Relaxed structures: I4/mmm SrO2(001) on I4/mmm KrF2(101)

5 cells of SrO2(001) on 4 of KrF2(101), with [2-10] along [10-1]; the film is strained by +1.7% and −3.5% in the plane and +0.8% along its normal. The learned potential PET-MAD placed the film on the substrate, for up to three pairs of terminations. DFT then relaxed up to 6 Å on each side of the interface, with the rest of the substrate held and the rest of the film rigid, and the same atoms of each slab alone.

The interface (48 F, 24 Kr, 60 O and 30 Sr atoms), relaxed in r2SCAN+rVV10:
162
Lattice="0 7.6236 0 -8.028 0 0 0 0 53.76" pbc="T T F"
F -6.038 2.047 6.636
F -2.024 2.047 6.636
F -4.031 5.859 6.636
F -0.017 5.859 6.636
Kr -6.038 0.51 7.76
Kr -2.024 0.51 7.76
Kr -4.031 4.322 7.76
Kr -0.017 4.322 7.76
F -4.027 2.774 8.878
F -0.013 2.774 8.878
F -6.034 6.586 8.878
F -2.02 6.586 8.878
F -4.022 0.578 10.42
F -0.008 0.578 10.42
F -6.029 4.39 10.42
F -2.015 4.39 10.42
Kr -6.027 2.866 11.567
Kr -2.013 2.866 11.567
Kr -4.02 6.678 11.567
Kr -0.006 6.678 11.567
F -6.021 1.352 12.721
F -2.007 1.352 12.721
F -4.014 5.164 12.721
F 0 5.164 12.721
F -4.014 2.913 14.115
F 0 2.913 14.115
F -6.021 6.725 14.115
F -2.007 6.725 14.115
Kr -4.014 1.283 15.124
Kr 0 1.283 15.124
Kr -6.021 5.095 15.124
Kr -2.007 5.095 15.124
F -6.021 3.465 16.133
F -2.007 3.465 16.133
F -4.014 7.277 16.133
F 0 7.277 16.133
F -6.021 1.215 17.527
F -2.007 1.215 17.527
F -4.014 5.027 17.527
F 0 5.027 17.527
Kr -4.014 3.397 18.537
Kr 0 3.397 18.537
Kr -6.021 7.209 18.537
Kr -2.007 7.209 18.537
F -4.014 1.767 19.546
F 0 1.767 19.546
F -6.021 5.579 19.546
F -2.007 5.579 19.546
F -6.021 3.328 20.94
F -2.007 3.328 20.94
F -4.014 7.14 20.94
F 0 7.14 20.94
Kr -5.993 1.748 22.007
Kr -2.05 1.736 21.992
Kr -0.011 5.539 21.956
Kr -4.002 5.56 22.001
F -0.025 3.927 22.994
F -3.987 3.975 23.044
F -6.028 0.168 23.06
F -2.054 0.155 23.059
F -6.013 5.565 24.184
F -0.005 1.717 24.396
F -1.974 5.377 24.512
F -4.282 2.187 24.579
Kr -6.26 4.181 25.408
Kr -0.123 0.224 25.508
Kr -2.009 3.814 25.518
Kr -4.534 0.088 26.062
F -1.995 2.208 26.672
F -6.662 2.831 26.777
F -0.252 6.333 26.779
F -4.002 4.99 27.023
O -1.133 4.274 28.642
O -7.585 1.159 28.654
O -4.369 2.654 28.713
O -6.06 5.82 28.717
O -2.793 7.333 28.685
Sr -1.959 1.997 29.165
Sr -6.768 3.471 29.183
Sr -3.587 5.018 29.192
Sr -0.414 6.543 29.313
Sr -5.189 0.414 29.357
O -7.586 1.207 30.125
O -1.145 4.227 30.111
O -2.771 7.359 30.149
O -4.391 2.72 30.166
O -6.042 5.754 30.167
O -5.204 0.454 31.959
O -1.986 1.983 31.958
O -6.801 3.507 31.956
O -3.589 5.041 31.958
O -0.38 6.561 31.961
Sr -1.181 4.268 32.644
Sr -7.61 1.228 32.658
Sr -4.391 2.749 32.666
Sr -6.003 5.789 32.681
Sr -2.789 7.327 32.668
O -5.198 0.462 33.441
O -1.987 1.987 33.441
O -6.804 3.512 33.441
O -3.593 5.037 33.441
O -0.382 6.561 33.441
O -7.606 1.225 35.288
O -4.395 2.749 35.288
O -1.184 4.274 35.288
O -6.001 5.799 35.288
O -2.79 7.324 35.288
Sr -5.198 0.463 36.038
Sr -1.987 1.987 36.038
Sr -6.803 3.512 36.038
Sr -3.592 5.037 36.038
Sr -0.381 6.561 36.038
O -7.607 1.225 36.789
O -4.396 2.749 36.789
O -1.184 4.274 36.789
O -6.001 5.799 36.789
O -2.79 7.324 36.789
O -5.198 0.462 38.635
O -1.987 1.987 38.635
O -6.804 3.512 38.635
O -3.593 5.036 38.635
O -0.381 6.561 38.635
Sr -7.606 1.225 39.386
Sr -4.395 2.75 39.386
Sr -1.184 4.274 39.386
Sr -6.001 5.799 39.386
Sr -2.789 7.324 39.386
O -5.198 0.462 40.137
O -1.987 1.987 40.137
O -6.804 3.512 40.137
O -3.593 5.037 40.137
O -0.382 6.561 40.137
O -7.606 1.225 41.983
O -4.395 2.749 41.983
O -1.184 4.274 41.983
O -6.001 5.799 41.983
O -2.79 7.324 41.983
Sr -5.207 0.465 42.723
Sr -1.996 1.99 42.723
Sr -6.812 3.515 42.723
Sr -3.601 5.039 42.723
Sr -0.39 6.564 42.723
O -7.619 1.231 43.476
O -4.408 2.756 43.476
O -1.197 4.28 43.476
O -6.014 5.805 43.476
O -2.802 7.33 43.476
O -5.202 0.456 45.335
O -1.991 1.981 45.335
O -6.808 3.506 45.335
O -3.597 5.031 45.335
O -0.386 6.555 45.335
Sr -7.612 1.219 46.047
Sr -4.401 2.744 46.047
Sr -1.189 4.269 46.047
Sr -6.006 5.794 46.047
Sr -2.795 7.318 46.047
O -5.205 0.456 46.844
O -1.994 1.981 46.844
O -6.811 3.506 46.844
O -3.599 5.03 46.844
O -0.388 6.555 46.844

The strained slab of I4/mmm SrO2(001) alone (60 O and 30 Sr atoms), relaxed in r2SCAN+rVV10:
90
Lattice="0 7.6236 0 -8.028 0 0 0 0 32" pbc="T T F"
O -7.628 1.464 6.887
O -4.416 2.989 6.887
O -1.205 4.514 6.888
O -6.022 6.038 6.888
O -2.811 7.563 6.887
Sr -5.218 0.702 7.687
Sr -2.007 2.226 7.687
Sr -6.824 3.751 7.686
Sr -3.612 5.276 7.687
Sr -0.401 6.801 7.686
O -7.627 1.464 8.391
O -4.416 2.989 8.391
O -1.205 4.514 8.391
O -6.022 6.038 8.391
O -2.81 7.563 8.391
O -5.225 0.709 10.242
O -2.014 2.234 10.242
O -6.831 3.758 10.242
O -3.62 5.283 10.242
O -0.409 6.808 10.242
Sr -7.627 1.469 10.98
Sr -4.416 2.993 10.98
Sr -1.204 4.518 10.98
Sr -6.021 6.043 10.98
Sr -2.81 7.567 10.981
O -5.213 0.704 11.729
O -2.002 2.229 11.729
O -6.818 3.754 11.729
O -3.607 5.278 11.729
O -0.396 6.803 11.729
O -7.621 1.466 13.576
O -4.41 2.991 13.576
O -1.199 4.516 13.576
O -6.015 6.041 13.576
O -2.804 7.565 13.576
Sr -5.212 0.704 14.327
Sr -2.001 2.229 14.327
Sr -6.818 3.754 14.327
Sr -3.607 5.279 14.327
Sr -0.396 6.803 14.327
O -7.621 1.467 15.077
O -4.41 2.991 15.077
O -1.199 4.516 15.077
O -6.016 6.041 15.077
O -2.804 7.566 15.077
O -5.213 0.704 16.924
O -2.001 2.229 16.924
O -6.818 3.754 16.924
O -3.607 5.278 16.924
O -0.396 6.803 16.924
Sr -7.621 1.467 17.674
Sr -4.409 2.991 17.674
Sr -1.198 4.516 17.674
Sr -6.015 6.041 17.674
Sr -2.804 7.566 17.674
O -5.213 0.704 18.425
O -2.002 2.229 18.425
O -6.818 3.754 18.425
O -3.607 5.278 18.425
O -0.396 6.803 18.425
O -7.621 1.466 20.271
O -4.41 2.991 20.271
O -1.199 4.516 20.271
O -6.015 6.041 20.271
O -2.804 7.565 20.271
Sr -5.221 0.707 21.011
Sr -2.01 2.232 21.011
Sr -6.827 3.757 21.011
Sr -3.616 5.281 21.011
Sr -0.405 6.806 21.011
O -7.633 1.473 21.764
O -4.422 2.998 21.764
O -1.211 4.522 21.764
O -6.028 6.047 21.764
O -2.817 7.572 21.764
O -5.217 0.698 23.623
O -2.006 2.223 23.623
O -6.822 3.748 23.623
O -3.611 5.272 23.623
O -0.4 6.797 23.623
Sr -7.626 1.461 24.335
Sr -4.415 2.986 24.335
Sr -1.204 4.511 24.335
Sr -6.021 6.036 24.335
Sr -2.809 7.56 24.335
O -5.22 0.698 25.132
O -2.008 2.223 25.132
O -6.825 3.747 25.132
O -3.614 5.272 25.132
O -0.403 6.797 25.132
